Relaxed structures from a DFT study of Fe on Ga's site at the threading screw (c-type) dislocation in GaN (P63mc)

They can include metastable forms and reference structures, such as a clean host or a free molecule. Learned potentials proposed many of the starting structures, and made any amorphous part.

The defect in the dipole's cell (FeGa335N336, charge -1, net moment 4 μB), relaxed in r2SCAN:
672
Lattice="17.5781 -19.2567 2.5678 20.6375 19.2567 -2.5087 0 0 10.3674" pbc="T T T"
N 15.378 13.302 -1.394
N 16.964 10.536 -1.337
N 23.312 10.561 -1.302
N 24.894 13.327 -1.294
N 20.137 10.553 -1.241
N 18.544 13.314 -1.192
N 21.72 13.324 -1.163
N 20.113 16.084 -0.955
N 23.29 16.093 -0.996
Ga 13.748 8.702 -0.914
Ga 26.524 8.718 -0.888
Ga 15.344 11.457 -0.8
Ga 15.342 5.952 -0.653
Ga 24.929 5.976 -0.667
Ga 16.94 8.705 -0.68
Ga 23.332 8.723 -0.663
Ga 24.926 11.472 -0.733
Ga 20.135 8.718 -0.593
Ga 18.534 11.462 -0.619
Ga 21.731 11.469 -0.597
Ga 16.93 14.214 -0.578
Ga 18.539 5.965 -0.501
Ga 21.733 5.978 -0.501
Ga 20.124 14.214 -0.464
Ga 23.32 14.22 -0.513
N 4.248 3.241 -0.257
Ga 16.95 3.214 -0.319
Ga 20.137 3.226 -0.264
Ga 23.313 3.241 -0.32
Ga 18.51 16.96 -0.253
Ga 21.7 16.965 -0.233
Ga 12.196 0.461 0.023
Ga 15.383 0.467 -0.002
Ga 18.566 0.471 0.015
Ga 21.736 0.484 0.031
Ga 24.877 0.513 0.019
N 32.793 3.214 -0.038
N 7.494 3.23 0.057
N 9.262 0.387 0.234
Ga 2.628 2.289 0.223
Ga 17.008 -2.284 0.328
Ga 5.825 2.286 0.349
Ga 23.384 -2.262 0.396
Ga 34.436 2.265 0.352
N 28.244 -3.171 0.493
Ga 13.824 -2.284 0.483
N 9.05 5.951 0.503
N 31.212 5.963 0.456
Ga 26.556 -2.236 0.634
Ga 31.169 2.301 0.566
N 29.463 3.207 0.632
N 10.618 8.705 0.698
N 29.65 8.731 0.726
Ga 24.979 -5.015 0.792
N 8.947 -3.147 0.774
N 10.736 3.215 0.809
Ga 32.853 5.016 0.816
N 7.428 -5.928 0.916
Ga 12.242 -5.026 0.906
Ga 10.633 -2.246 0.937
Ga 9.048 2.385 0.872
Ga 7.391 5.032 0.871
N 28.04 5.973 0.92
N 12.219 5.946 0.975
N 13.79 8.698 1.042
Ga 10.647 -7.776 1.135
Ga 26.567 -7.779 1.084
N 31.375 -3.164 1.141
N 26.479 8.735 1.067
Ga 28.15 -4.994 1.191
Ga 8.984 7.781 1.151
N 15.389 11.441 1.154
N 24.897 11.497 1.222
N 5.812 -3.166 1.312
Ga 29.679 4.999 1.278
N 15.368 5.922 1.304
N 24.892 5.96 1.289
N 16.962 8.688 1.274
N 23.309 8.723 1.291
N 18.551 11.465 1.335
Ga 29.738 -7.785 1.448
Ga 9.061 -4.989 1.36
N 13.797 3.138 1.443
N 26.448 3.183 1.382
Ga 10.58 5.025 1.392
N 20.135 8.708 1.361
N 21.724 11.481 1.357
N 16.975 14.226 1.376
N 23.308 14.253 1.442
Ga 7.476 -7.777 1.494
N 34.516 -3.168 1.509
Ga 29.73 -2.192 1.535
N 18.547 5.935 1.454
N 21.724 5.95 1.454
Ga 12.161 7.789 1.539
Ga 28.109 7.796 1.537
N 20.137 14.237 1.489
N 16.967 3.167 1.639
N 23.316 3.185 1.637
Ga 13.754 10.539 1.648
Ga 31.324 -5.028 1.68
N 7.161 -0.373 1.66
N 28.229 0.352 1.748
N 20.145 3.181 1.692
Ga 26.521 10.562 1.714
N 18.548 16.994 1.701
N 21.713 17.002 1.722
Ga 5.875 -5.034 1.781
N 1.02 -0.409 1.844
N 4.162 -0.391 1.8
N 32.868 -0.371 1.844
Ga 28.109 2.309 1.829
Ga 26.52 5.055 1.828
Ga 15.344 7.784 1.843
Ga 15.367 13.26 1.837
Ga 7.395 -2.255 1.886
N 36.062 -0.41 1.904
Ga 13.749 5.029 1.872
Ga 24.928 7.809 1.852
Ga 16.948 10.529 1.893
Ga 23.332 10.559 1.927
Ga 24.927 13.316 1.934
N 12.249 0.29 1.978
N 15.411 0.395 1.954
N 18.586 0.419 1.971
N 21.771 0.426 1.989
N 24.973 0.419 1.986
Ga 18.543 7.792 2.002
Ga 21.737 7.805 2.007
Ga 20.138 10.548 1.989
Ga 18.54 13.289 2.037
Ga 32.895 -2.284 2.136
N 29.53 -0.278 2.071
Ga 12.228 2.219 2.057
Ga 16.948 5.043 2.104
Ga 23.335 5.06 2.098
Ga 21.731 13.302 2.066
N 18.609 -16.022 2.239
Ga 4.246 -2.281 2.183
N 2.619 2.352 2.179
Ga 20.143 5.052 2.173
Ga 23.32 16.057 2.231
N 15.391 -16.029 2.283
N 17.015 -2.336 2.283
N 20.207 -2.325 2.271
Ga 8.803 0.342 2.307
Ga 15.379 2.289 2.323
Ga 24.932 2.321 2.315
N 34.445 2.346 2.31
N 5.804 2.379 2.298
Ga 20.125 16.043 2.272
N 13.835 -2.361 2.435
N 23.412 -2.32 2.356
Ga 18.561 2.301 2.407
Ga 21.747 2.311 2.414
N 16.999 -13.289 2.489
N 20.211 -13.284 2.503
N 18.613 -5.07 2.488
N 21.812 -5.061 2.54
N 13.784 -13.292 2.631
N 18.607 -10.548 2.6
N 17.01 -7.812 2.627
N 20.212 -7.805 2.617
N 15.418 -5.08 2.584
N 26.645 -2.337 2.614
Ga 2.597 0.462 2.581
Ga 5.714 0.473 2.58
Ga 31.348 0.569 2.638
N 31.224 2.447 2.57
N 23.424 -13.288 2.689
N 15.401 -10.553 2.674
N 21.815 -10.545 2.682
N 25.01 -5.048 2.748
Ga 17.005 -0.453 2.707
Ga 20.184 -0.443 2.715
Ga 23.377 -0.428 2.749
Ga 34.47 0.447 2.662
Ga 37.648 0.454 2.652
Ga 17.006 -16.973 2.785
N 13.811 -7.816 2.79
N 23.413 -7.799 2.758
Ga 13.844 -0.46 2.756
Ga 26.591 -0.417 2.778
N 8.962 2.269 2.827
N 7.421 5.06 2.825
N 32.846 5.091 2.771
N 12.195 -10.539 2.898
N 25.015 -10.549 2.917
N 12.231 -5.091 2.858
N 10.678 -2.422 2.897
Ga 18.602 -14.221 3.048
N 26.601 -7.797 3.04
Ga 18.617 -3.2 2.984
Ga 21.806 -3.186 3.024
Ga 4.2 3.213 2.969
Ga 15.408 -14.229 3.104
Ga 21.791 -14.22 3.141
N 10.607 -7.772 3.092
Ga 15.443 -3.211 3.069
Ga 10.715 -0.536 3.107
N 9.03 7.768 3.109
Ga 17.012 -11.473 3.227
Ga 20.2 -11.465 3.235
Ga 17.027 -5.962 3.204
Ga 20.21 -5.95 3.185
N 28.201 -5.061 3.15
Ga 25.005 -3.161 3.203
Ga 32.867 3.205 3.175
N 29.624 5.058 3.243
Ga 15.428 -8.723 3.335
Ga 18.613 -8.713 3.253
Ga 21.797 -8.705 3.323
Ga 23.393 -5.939 3.317
N 9.009 -4.992 3.321
Ga 7.375 3.179 3.269
Ga 13.821 -11.476 3.372
Ga 23.383 -11.466 3.401
N 29.784 -7.798 3.405
Ga 13.852 -5.977 3.381
Ga 12.301 -3.242 3.364
N 10.626 4.972 3.354
Ga 24.975 -8.708 3.54
N 7.431 -7.755 3.452
N 29.929 -2.48 3.48
N 12.203 7.753 3.497
N 28.064 7.8 3.496
Ga 12.235 -8.711 3.562
Ga 26.558 -5.946 3.611
N 31.415 -5.088 3.629
N 13.789 10.529 3.604
Ga 10.641 -11.478 3.666
Ga 10.653 -5.938 3.723
N 5.843 -4.981 3.74
Ga 28.191 -3.226 3.714
Ga 8.977 5.927 3.727
Ga 31.28 5.946 3.674
N 26.485 10.565 3.67
N 7.428 -2.173 3.845
N 27.95 2.252 3.794
Ga 29.629 3.228 3.833
N 13.794 4.987 3.83
N 26.46 5.043 3.786
N 15.375 7.764 3.799
N 24.893 7.803 3.807
N 16.965 10.535 3.847
N 15.379 13.299 3.79
Ga 9.06 -8.702 3.895
Ga 28.149 -8.71 3.872
Ga 10.571 8.702 3.925
N 20.138 10.552 3.943
N 23.311 10.562 3.882
N 24.894 13.328 3.89
Ga 29.747 -5.963 4.034
Ga 9.078 -3.168 3.978
N 12.241 2.177 4.002
Ga 10.565 3.139 4.002
N 18.551 7.78 3.955
N 21.723 7.796 3.961
Ga 29.7 8.716 3.954
N 18.546 13.311 3.992
N 21.721 13.323 4.021
Ga 7.476 -5.934 4.143
N 32.987 -2.266 4.084
N 4.254 -2.233 4.139
Ga 29.73 -0.688 4.125
N 16.965 5.013 4.059
N 20.138 5.028 4.126
N 23.303 5.041 4.051
Ga 12.153 5.933 4.202
Ga 28.109 5.971 4.155
N 20.116 16.083 4.229
N 23.291 16.093 4.188
N 15.382 2.248 4.277
N 24.877 2.289 4.267
Ga 13.748 8.701 4.27
Ga 26.522 8.725 4.296
Ga 31.389 -3.3 4.39
N 18.557 2.266 4.362
N 21.727 2.277 4.367
Ga 15.345 11.455 4.384
Ga 5.894 -3.178 4.537
N 2.645 0.502 4.534
N 5.849 0.535 4.513
Ga 15.343 5.951 4.531
Ga 24.927 5.983 4.519
Ga 16.94 8.704 4.504
Ga 23.331 8.725 4.521
Ga 24.925 11.474 4.451
N 31.325 0.43 4.598
N 34.502 0.485 4.615
N 37.675 0.492 4.606
Ga 26.527 3.25 4.596
Ga 20.135 8.717 4.591
Ga 18.535 11.46 4.565
Ga 21.731 11.469 4.587
Ga 16.933 14.209 4.606
N 17.006 -16.916 4.741
Ga 34.52 -3.226 4.734
N 13.777 -0.508 4.712
N 16.978 -0.489 4.661
N 20.16 -0.48 4.669
N 23.321 -0.475 4.702
N 26.421 -0.467 4.738
Ga 13.742 3.201 4.665
Ga 18.541 5.964 4.683
Ga 21.734 5.978 4.683
Ga 20.125 14.213 4.719
Ga 23.32 14.221 4.671
N 18.602 -3.225 4.939
Ga 7.505 -0.405 4.899
N 4.25 3.241 4.927
Ga 16.953 3.214 4.865
Ga 20.145 3.226 4.92
Ga 23.329 3.245 4.864
Ga 18.513 16.957 4.931
N 18.604 -14.173 5.003
N 15.394 -3.231 5.025
N 21.809 -3.219 4.981
Ga 4.256 -0.45 5.034
Ga 28.028 0.553 4.951
Ga 21.701 16.965 4.951
N 15.404 -14.177 5.06
N 21.801 -14.166 5.095
N 20.215 -5.961 5.14
Ga 1.054 -0.46 5.072
Ga 32.893 -0.498 5.052
Ga 36.083 -0.472 5.13
N 10.465 -0.406 5.087
N 32.839 3.222 5.129
N 17.007 -11.441 5.18
N 20.209 -11.436 5.188
N 18.611 -8.702 5.207
N 17.007 -5.965 5.158
N 25.023 -3.209 5.164
Ga 12.197 0.461 5.207
Ga 15.385 0.467 5.181
Ga 18.57 0.472 5.199
Ga 21.744 0.485 5.215
Ga 24.892 0.52 5.2
N 7.495 3.231 5.241
N 13.805 -11.439 5.327
N 15.406 -8.703 5.289
N 21.817 -8.702 5.278
N 13.797 -5.962 5.337
N 23.422 -5.959 5.274
N 12.167 -3.206 5.327
N 23.411 -11.448 5.355
N 9.263 0.388 5.418
Ga 2.632 2.289 5.407
Ga 15.411 -16.059 5.507
Ga 18.598 -16.05 5.466
N 12.199 -8.699 5.519
N 25.016 -8.716 5.497
Ga 17.009 -2.283 5.512
Ga 20.198 -2.276 5.499
Ga 5.827 2.286 5.533
Ga 34.463 2.266 5.534
N 10.606 -11.455 5.622
N 26.62 -5.956 5.571
Ga 23.388 -2.257 5.582
N 31.234 5.973 5.632
Ga 17.007 -13.303 5.717
Ga 20.192 -13.295 5.732
N 10.59 -5.934 5.682
Ga 18.612 -5.033 5.718
N 28.247 -3.172 5.673
Ga 13.825 -2.284 5.667
N 9.051 5.951 5.686
Ga 18.606 -10.544 5.83
N 28.197 -8.726 5.829
Ga 20.205 -7.785 5.847
Ga 15.426 -5.038 5.814
Ga 21.801 -5.024 5.769
Ga 26.571 -2.216 5.814
Ga 31.277 2.239 5.757
N 29.626 3.224 5.753
Ga 13.825 -13.302 5.858
Ga 23.375 -13.301 5.915
Ga 15.421 -10.548 5.903
Ga 21.792 -10.54 5.911
N 9.018 -8.698 5.852
Ga 17.018 -7.791 5.857
N 10.618 8.706 5.882
N 29.654 8.729 5.911
Ga 13.831 -7.793 6.02
Ga 23.392 -7.78 5.987
N 29.79 -5.953 5.992
Ga 24.984 -5.007 5.975
N 8.947 -3.146 5.958
N 10.737 3.215 5.993
Ga 32.867 5.013 5.999
Ga 24.978 -10.55 6.145
Ga 12.234 -10.547 6.124
N 7.429 -5.926 6.1
Ga 12.242 -5.025 6.09
Ga 10.633 -2.246 6.121
Ga 9.049 2.385 6.056
Ga 7.392 5.032 6.055
N 28.064 5.96 6.108
N 12.22 5.946 6.159
N 13.79 8.698 6.226
Ga 10.648 -7.774 6.319
Ga 26.567 -7.778 6.268
N 31.38 -3.169 6.322
Ga 8.984 7.781 6.334
N 26.485 8.729 6.252
N 15.39 11.441 6.337
Ga 28.15 -4.993 6.376
N 24.899 11.495 6.406
Ga 9.062 -4.987 6.543
N 5.812 -3.165 6.496
Ga 29.72 5.003 6.481
N 15.37 5.921 6.488
N 24.905 5.951 6.474
N 16.963 8.688 6.458
N 20.137 8.707 6.545
N 23.314 8.719 6.476
N 18.552 11.465 6.519
N 21.725 11.48 6.541
Ga 29.738 -7.785 6.631
N 13.799 3.138 6.626
N 26.525 3.162 6.558
Ga 10.581 5.025 6.576
N 18.55 5.934 6.638
N 21.73 5.947 6.638
N 16.975 14.227 6.56
N 23.308 14.252 6.626
Ga 7.477 -7.774 6.678
N 34.522 -3.177 6.691
Ga 29.731 -2.2 6.713
Ga 12.161 7.789 6.723
Ga 28.116 7.789 6.727
N 20.137 14.237 6.673
N 7.162 -0.372 6.844
N 16.971 3.166 6.822
N 23.34 3.182 6.819
Ga 13.754 10.54 6.831
Ga 31.325 -5.031 6.865
N 28.272 0.395 6.917
N 20.154 3.18 6.876
Ga 26.523 10.559 6.898
N 18.545 16.995 6.885
N 21.712 17.002 6.906
Ga 5.875 -5.033 6.965
N 1.023 -0.41 7.027
N 4.163 -0.391 6.984
N 32.888 -0.396 7.02
Ga 26.538 5.044 7.011
Ga 15.345 7.784 7.027
Ga 24.934 7.804 7.037
Ga 15.367 13.259 7.021
Ga 7.395 -2.255 7.07
N 36.069 -0.413 7.088
N 15.413 0.395 7.137
Ga 28.176 2.336 7.15
Ga 13.75 5.029 7.056
Ga 16.949 10.529 7.077
Ga 23.334 10.557 7.111
Ga 24.927 13.315 7.118
N 29.54 -0.286 7.242
N 12.25 0.29 7.162
N 18.589 0.419 7.154
N 21.777 0.426 7.172
N 24.982 0.414 7.163
Ga 12.229 2.219 7.241
Ga 18.544 7.791 7.186
Ga 21.739 7.803 7.191
Ga 20.139 10.547 7.173
Ga 18.539 13.29 7.221
Ga 21.731 13.302 7.25
Ga 32.903 -2.298 7.321
Ga 16.949 5.043 7.288
Ga 23.342 5.057 7.283
N 18.615 -16.021 7.422
Ga 4.247 -2.28 7.367
N 2.621 2.352 7.363
Ga 20.147 5.052 7.357
Ga 23.319 16.057 7.415
N 15.409 -16.026 7.464
N 17.017 -2.335 7.467
N 20.21 -2.324 7.455
N 23.415 -2.319 7.54
Ga 8.804 0.342 7.491
Ga 15.381 2.289 7.507
Ga 24.962 2.315 7.497
N 34.461 2.34 7.494
N 5.805 2.38 7.482
Ga 20.122 16.044 7.456
N 13.836 -2.361 7.619
Ga 18.566 2.301 7.59
Ga 21.759 2.311 7.596
N 17.004 -13.287 7.672
N 20.213 -13.283 7.687
N 18.614 -5.069 7.672
N 21.813 -5.06 7.724
N 31.289 2.381 7.708
N 13.794 -13.288 7.815
N 18.609 -10.547 7.784
N 17.011 -7.811 7.811
N 20.213 -7.804 7.801
N 15.419 -5.079 7.768
N 26.655 -2.323 7.791
Ga 34.475 0.442 7.844
Ga 2.598 0.462 7.765
Ga 5.715 0.473 7.764
Ga 31.366 0.522 7.825
Ga 37.651 0.453 7.836
N 23.425 -13.288 7.872
N 15.404 -10.551 7.857
N 21.816 -10.543 7.866
N 23.414 -7.797 7.942
N 25.012 -5.043 7.931
Ga 13.845 -0.459 7.939
Ga 17.007 -0.452 7.89
Ga 20.187 -0.442 7.898
Ga 23.382 -0.426 7.934
Ga 17.016 -16.973 7.968
N 13.812 -7.815 7.973
N 12.231 -5.091 8.042
Ga 26.603 -0.396 7.968
N 8.963 2.269 8.011
N 7.421 5.06 8.009
N 32.848 5.075 7.956
N 12.2 -10.535 8.081
N 25.016 -10.549 8.101
N 10.678 -2.422 8.081
Ga 18.606 -14.221 8.232
N 26.601 -7.796 8.224
Ga 18.618 -3.199 8.167
Ga 21.808 -3.185 8.208
Ga 4.201 3.213 8.153
Ga 15.415 -14.228 8.288
Ga 21.792 -14.219 8.325
N 10.608 -7.772 8.276
N 28.2 -5.06 8.335
Ga 15.444 -3.21 8.252
Ga 10.715 -0.536 8.291
N 9.031 7.768 8.293
Ga 17.014 -11.472 8.41
Ga 20.201 -11.464 8.418
Ga 18.613 -8.712 8.437
Ga 17.028 -5.961 8.387
Ga 20.211 -5.949 8.369
Ga 25.013 -3.153 8.384
Ga 32.87 3.188 8.363
N 29.635 5.041 8.435
Ga 15.429 -8.722 8.519
Ga 21.798 -8.704 8.507
Ga 23.395 -5.936 8.5
N 9.009 -4.992 8.504
Ga 12.301 -3.242 8.547
Ga 7.376 3.179 8.453
N 10.626 4.972 8.538
Ga 13.824 -11.474 8.556
Ga 23.384 -11.466 8.585
N 7.432 -7.756 8.636
N 29.784 -7.797 8.588
Ga 13.852 -5.976 8.565
Ga 12.237 -8.709 8.746
Ga 24.975 -8.708 8.724
N 29.929 -2.489 8.654
N 12.203 7.754 8.681
N 28.062 7.788 8.682
Ga 26.558 -5.946 8.795
N 31.416 -5.089 8.814
N 13.789 10.53 8.788
Ga 10.65 -11.476 8.852
Ga 10.653 -5.938 8.907
N 5.844 -4.981 8.924
Ga 28.191 -3.223 8.898
Fe 29.677 3.119 8.904
Ga 8.978 5.927 8.91
Ga 31.274 5.93 8.862
N 26.486 10.561 8.854
N 7.428 -2.173 9.029
N 13.794 4.987 9.014
N 26.456 5.02 8.966
N 15.375 7.765 8.982
N 24.894 7.797 8.991
Ga 9.061 -8.703 9.079
Ga 28.149 -8.71 9.055
N 27.868 2.138 9.1
N 18.551 7.781 9.139
N 21.722 7.796 9.144
Ga 10.571 8.702 9.109
Ga 29.699 8.707 9.136
Ga 29.746 -5.962 9.217
Ga 9.077 -3.168 9.162
N 12.24 2.177 9.186
Ga 10.564 3.139 9.185
N 16.964 5.013 9.242
N 23.3 5.039 9.236
Ga 7.476 -5.935 9.327
N 32.983 -2.264 9.271
N 4.253 -2.233 9.323
Ga 29.71 -0.7 9.302
N 20.136 5.029 9.31
Ga 28.117 5.94 9.329
N 24.842 2.274 9.445
Ga 12.152 5.934 9.385
N 15.38 2.248 9.461
N 18.552 2.266 9.544
N 21.714 2.275 9.549
Ga 31.386 -3.299 9.574
Ga 5.893 -3.178 9.72
N 2.642 0.502 9.718
N 5.847 0.535 9.697
N 16.975 -0.49 9.845
N 31.29 0.417 9.787
N 34.487 0.485 9.799
N 37.669 0.492 9.79
Ga 13.741 3.201 9.848
Ga 26.495 3.228 9.796
N 17.012 -16.917 9.926
Ga 34.516 -3.223 9.919
N 13.775 -0.508 9.896
N 20.154 -0.482 9.852
N 23.306 -0.481 9.886
N 26.375 -0.518 9.931
N 18.6 -3.226 10.123
Ga 7.504 -0.405 10.083
N 15.407 -14.18 10.244
N 18.605 -14.174 10.187
N 15.393 -3.232 10.209
N 21.804 -3.222 10.165
Ga 32.873 -0.487 10.241
Ga 4.254 -0.45 10.218
Ga 27.984 0.485 10.154
N 21.802 -14.166 10.279
N 17.006 -5.966 10.342
N 20.213 -5.963 10.324
N 25.012 -3.225 10.346
Ga 1.05 -0.46 10.255
Ga 36.074 -0.469 10.313
N 10.464 -0.406 10.271
N 17.007 -11.441 10.364
N 20.209 -11.437 10.372
N 18.611 -8.702 10.391
N 13.805 -11.443 10.511
N 23.411 -11.448 10.539
N 15.405 -8.705 10.473
N 21.815 -8.703 10.461
N 13.796 -5.963 10.521
N 23.419 -5.964 10.457
N 12.167 -3.206 10.511
Ga 15.416 -16.061 10.693
Ga 18.6 -16.05 10.65
N 12.199 -8.701 10.703
N 25.016 -8.716 10.681
Ga 20.196 -2.277 10.682
N 10.61 -11.462 10.809
N 26.619 -5.957 10.755
Ga 17.008 -13.303 10.901
Ga 20.192 -13.295 10.916
N 10.59 -5.936 10.866
Ga 18.611 -5.034 10.901
Ga 13.823 -13.308 11.04
Ga 18.605 -10.545 11.014
N 9.018 -8.703 11.036
N 28.197 -8.726 11.013
Ga 17.017 -7.792 11.041
Ga 20.204 -7.786 11.03
Ga 15.426 -5.039 10.998
Ga 21.799 -5.027 10.952
Ga 23.375 -13.301 11.098
Ga 15.42 -10.55 11.087
Ga 21.792 -10.541 11.095
Ga 13.831 -7.794 11.203
Ga 23.39 -7.784 11.171
N 29.79 -5.953 11.175
Ga 12.234 -10.55 11.309
Ga 24.978 -10.551 11.328
